Relaxed surfaces of AlRh2S4 (C2/m)

Miller indices refer to the conventional cell with roughly a = 10.4 Å, b = 10.9 Å, c = 6.3 Å, beta = 107.7°. A slab's termination, or an adsorbate's site, needn't be the most stable one. Unless it was free, the lattice is the bulk crystal's, which may come from another functional.

A (100) slab with H added as an adsorbate (6 Al, 1 H, 12 Rh and 24 S atoms), relaxed in r2SCAN+rVV10 with the first 21 atoms held:
43
Lattice="6.2671 0 0 0 10.8379 0 0 0 22.4383" pbc="T T F"
S 5.833 2.097 5.812
S 5.833 8.741 5.812
S 2.774 3.596 6.043
S 5.925 5.419 5.986
S 2.774 7.242 6.043
Rh 1.675 1.561 6.317
Rh 1.675 9.277 6.317
Rh 5.486 0 6.619
S 3.207 0 6.709
Al 4.811 3.76 7.226
Al 1.67 5.419 7.223
Al 4.811 7.078 7.226
S 0.016 0 8.648
S 3.721 5.419 8.579
S 0.498 3.665 8.68
S 0.498 7.173 8.68
Rh 1.544 1.58 8.944
Rh 1.544 9.258 8.944
Rh 4.017 0 9.014
S 3.705 2.299 9.017
S 3.705 8.539 9.017
S 4.232 3.133 10.922
Rh 3.932 5.426 10.927
S 4.253 7.719 10.921
Rh 0.135 3.866 10.994
Rh 0.146 6.981 10.993
S 1.151 1.735 11.251
S 1.676 5.413 11.301
S 1.219 9.052 11.254
S 4.241 0.002 11.365
Al 0.087 10.703 12.628
Al 3.057 1.671 12.65
Al 3.182 9.167 12.728
S 4.733 5.465 13.233
Rh 2.441 5.451 13.336
Rh 0.025 6.986 13.633
Rh 0.065 3.985 13.659
S 5.257 1.89 13.765
S 2.054 0.003 13.947
S 5.214 9.053 13.908
S 2.186 3.303 14.104
S 2.137 7.565 14.131
H 4.997 1.537 15.043

A (100) slab with H added as an adsorbate (6 Al, 1 H, 12 Rh and 24 S atoms), relaxed in r2SCAN+rVV10 with the first 21 atoms held:
43
Lattice="6.2671 0 0 0 10.8379 0 0 0 22.4383" pbc="T T F"
S 5.833 2.097 5.812
S 5.833 8.741 5.812
S 2.774 3.596 6.043
S 5.925 5.419 5.986
S 2.774 7.242 6.043
Rh 1.675 1.561 6.317
Rh 1.675 9.277 6.317
Rh 5.486 0 6.619
S 3.207 0 6.709
Al 4.811 3.76 7.226
Al 1.67 5.419 7.223
Al 4.811 7.078 7.226
S 0.016 0 8.648
S 3.721 5.419 8.579
S 0.498 3.665 8.68
S 0.498 7.173 8.68
Rh 1.544 1.58 8.944
Rh 1.544 9.258 8.944
Rh 4.017 0 9.014
S 3.705 2.299 9.017
S 3.705 8.539 9.017
S 4.25 3.13 10.919
Rh 3.961 5.419 10.887
S 4.25 7.708 10.919
Rh 0.157 3.872 11.013
Rh 0.157 6.966 11.013
S 1.169 1.756 11.25
S 1.169 9.082 11.25
S 4.203 0 11.354
S 1.724 5.419 11.377
Al 6.26 0 12.699
Al 3.102 1.67 12.707
Al 3.102 9.168 12.707
S 4.487 5.419 13.197
Rh 2.209 5.419 13.541
Rh 6.156 3.889 13.664
Rh 6.156 6.949 13.664
S 1.989 0 13.945
S 5.141 1.812 13.859
S 5.141 9.026 13.859
S 2.024 3.213 14.159
S 2.024 7.625 14.159
H 0.533 5.419 14.284

A (100) slab with S added as an adsorbate (6 Al, 12 Rh and 25 S atoms), relaxed in r2SCAN+rVV10 with the first 21 atoms held:
43
Lattice="6.2671 0 0 0 10.8379 0 0 0 22.4383" pbc="T T F"
S 5.833 2.097 5.812
S 5.833 8.741 5.812
S 2.774 3.596 6.043
S 5.925 5.419 5.986
S 2.774 7.242 6.043
Rh 1.675 1.561 6.317
Rh 1.675 9.277 6.317
Rh 5.486 0 6.619
S 3.207 0 6.709
Al 4.811 3.76 7.226
Al 1.67 5.419 7.223
Al 4.811 7.078 7.226
S 0.016 0 8.648
S 3.721 5.419 8.579
S 0.498 3.665 8.68
S 0.498 7.173 8.68
Rh 1.544 1.58 8.944
Rh 1.544 9.258 8.944
Rh 4.017 0 9.014
S 3.705 2.299 9.017
S 3.705 8.539 9.017
S 4.253 3.129 10.911
Rh 3.957 5.419 10.896
S 4.253 7.709 10.911
Rh 0.171 3.913 11.015
Rh 0.171 6.925 11.015
S 1.171 1.757 11.239
S 1.171 9.081 11.239
S 4.244 0 11.35
S 1.75 5.419 11.397
Al 0.069 0 12.647
Al 3.096 1.658 12.659
Al 3.096 9.18 12.659
S 4.467 5.419 13.216
Rh 2.162 5.419 13.628
Rh 6.175 3.769 13.682
Rh 6.175 7.069 13.682
S 2.031 0 13.915
S 5.141 1.752 13.853
S 5.141 9.086 13.853
S 2.093 3.143 14.125
S 2.093 7.695 14.125
S 0.402 5.419 15.116

A (100) slab (6 Al, 12 Rh and 24 S atoms), relaxed in r2SCAN+rVV10 with the first 21 atoms held:
42
Lattice="6.2671 0 0 0 10.8379 0 0 0 22.4383" pbc="T T F"
S 5.833 2.097 5.812
S 5.833 8.741 5.812
S 2.774 3.596 6.043
S 5.925 5.419 5.986
S 2.774 7.242 6.043
Rh 1.675 1.561 6.317
Rh 1.675 9.277 6.317
Rh 5.486 0 6.619
S 3.207 0 6.709
Al 4.811 3.76 7.226
Al 1.67 5.419 7.223
Al 4.811 7.078 7.226
S 0.016 0 8.648
S 3.721 5.419 8.579
S 0.498 3.665 8.68
S 0.498 7.173 8.68
Rh 1.544 1.58 8.944
Rh 1.544 9.258 8.944
Rh 4.017 0 9.014
S 3.705 2.299 9.017
S 3.705 8.539 9.017
S 4.24 3.12 10.92
Rh 3.926 5.419 10.927
S 4.24 7.718 10.92
Rh 0.135 3.84 10.993
Rh 0.135 6.997 10.993
S 1.181 1.753 11.257
S 1.662 5.419 11.291
S 1.181 9.084 11.257
S 4.226 0 11.359
Al 0.012 0 12.715
Al 3.137 1.659 12.709
Al 3.137 9.179 12.709
S 4.747 5.419 13.223
Rh 2.466 5.419 13.318
Rh 0.008 3.859 13.622
Rh 0.008 6.979 13.622
S 5.175 1.825 13.893
S 5.175 9.013 13.893
S 2.025 0 13.951
S 2.12 3.319 14.121
S 2.12 7.519 14.121

A (100) slab (6 Al, 12 Rh and 24 S atoms), relaxed in HSE06+D4 with the first 21 atoms held:
42
Lattice="6.2671 0 0 0 10.8379 0 0 0 22.4383" pbc="T T F"
S 5.833 2.097 5.812
S 5.833 8.741 5.812
S 2.774 3.596 6.043
S 5.925 5.419 5.986
S 2.774 7.242 6.043
Rh 1.675 1.561 6.317
Rh 1.675 9.277 6.317
Rh 5.486 0 6.619
S 3.207 0 6.709
Al 4.811 3.76 7.226
Al 1.67 5.419 7.223
Al 4.811 7.078 7.226
S 0.016 0 8.648
S 3.721 5.419 8.579
S 0.498 3.665 8.68
S 0.498 7.173 8.68
Rh 1.544 1.58 8.944
Rh 1.544 9.258 8.944
Rh 4.017 0 9.014
S 3.705 2.299 9.017
S 3.705 8.539 9.017
S 4.228 3.113 10.884
Rh 3.913 5.419 10.895
S 4.228 7.724 10.884
Rh 0.107 3.84 10.971
Rh 0.107 6.998 10.971
S 1.159 1.774 11.21
S 1.653 5.419 11.239
S 1.159 9.064 11.21
S 4.221 0 11.314
Al 3.138 1.658 12.638
Al 3.138 9.18 12.638
Al 6.259 0 12.668
S 4.734 5.419 13.076
Rh 2.419 5.419 13.243
Rh 6.235 3.881 13.588
Rh 6.235 6.957 13.588
S 5.168 1.821 13.821
S 5.168 9.017 13.821
S 2.012 0 13.869
S 2.076 3.292 13.973
S 2.076 7.546 13.973

A (100) slab with H added as an adsorbate (6 Al, 1 H, 12 Rh and 24 S atoms), relaxed in HSE06+D4 with the first 21 atoms held:
43
Lattice="6.2671 0 0 0 10.8379 0 0 0 22.4383" pbc="T T F"
S 5.833 2.097 5.812
S 5.833 8.741 5.812
S 2.774 3.596 6.043
S 5.925 5.419 5.986
S 2.774 7.242 6.043
Rh 1.675 1.561 6.317
Rh 1.675 9.277 6.317
Rh 5.486 0 6.619
S 3.207 0 6.709
Al 4.811 3.76 7.226
Al 1.67 5.419 7.223
Al 4.811 7.078 7.226
S 0.016 0 8.648
S 3.721 5.419 8.579
S 0.498 3.665 8.68
S 0.498 7.173 8.68
Rh 1.544 1.58 8.944
Rh 1.544 9.258 8.944
Rh 4.017 0 9.014
S 3.705 2.299 9.017
S 3.705 8.539 9.017
S 4.213 3.129 10.88
Rh 3.912 5.428 10.904
S 4.239 7.727 10.885
Rh 0.108 3.858 10.966
Rh 0.12 6.981 10.966
S 1.124 1.756 11.194
S 1.199 9.03 11.204
S 4.245 0.008 11.319
S 1.659 5.406 11.274
Al 3.043 1.665 12.561
Al 0.084 10.692 12.566
Al 3.187 9.189 12.673
S 4.763 5.478 13.101
Rh 2.444 5.476 13.266
Rh 0.043 3.98 13.605
Rh 0.01 6.983 13.583
S 5.25 1.899 13.674
S 2.052 0.024 13.846
S 5.223 9.06 13.828
S 2.178 3.306 13.915
S 2.141 7.606 13.977
H 5 1.58 14.958

A (100) slab with S added as an adsorbate (6 Al, 12 Rh and 25 S atoms), relaxed in HSE06+D4 with the first 21 atoms held:
43
Lattice="6.2671 0 0 0 10.8379 0 0 0 22.4383" pbc="T T F"
S 5.833 2.097 5.812
S 5.833 8.741 5.812
S 2.774 3.596 6.043
S 5.925 5.419 5.986
S 2.774 7.242 6.043
Rh 1.675 1.561 6.317
Rh 1.675 9.277 6.317
Rh 5.486 0 6.619
S 3.207 0 6.709
Al 4.811 3.76 7.226
Al 1.67 5.419 7.223
Al 4.811 7.078 7.226
S 0.016 0 8.648
S 3.721 5.419 8.579
S 0.498 3.665 8.68
S 0.498 7.173 8.68
Rh 1.544 1.58 8.944
Rh 1.544 9.258 8.944
Rh 4.017 0 9.014
S 3.705 2.299 9.017
S 3.705 8.539 9.017
S 4.244 3.135 10.869
Rh 3.958 5.419 10.852
S 4.244 7.703 10.869
Rh 0.159 3.918 10.97
Rh 0.159 6.92 10.97
S 1.157 1.779 11.201
S 1.157 9.059 11.201
S 4.24 0 11.317
S 1.749 5.419 11.341
Al 0.06 0 12.578
Al 3.081 1.666 12.597
Al 3.081 9.172 12.597
S 4.433 5.419 13.157
Rh 6.147 3.775 13.622
Rh 2.131 5.419 13.556
Rh 6.147 7.063 13.622
S 2.019 0 13.831
S 5.124 1.77 13.774
S 5.124 9.068 13.774
S 2.053 3.159 14.041
S 2.053 7.679 14.041
S 0.385 5.419 15.017
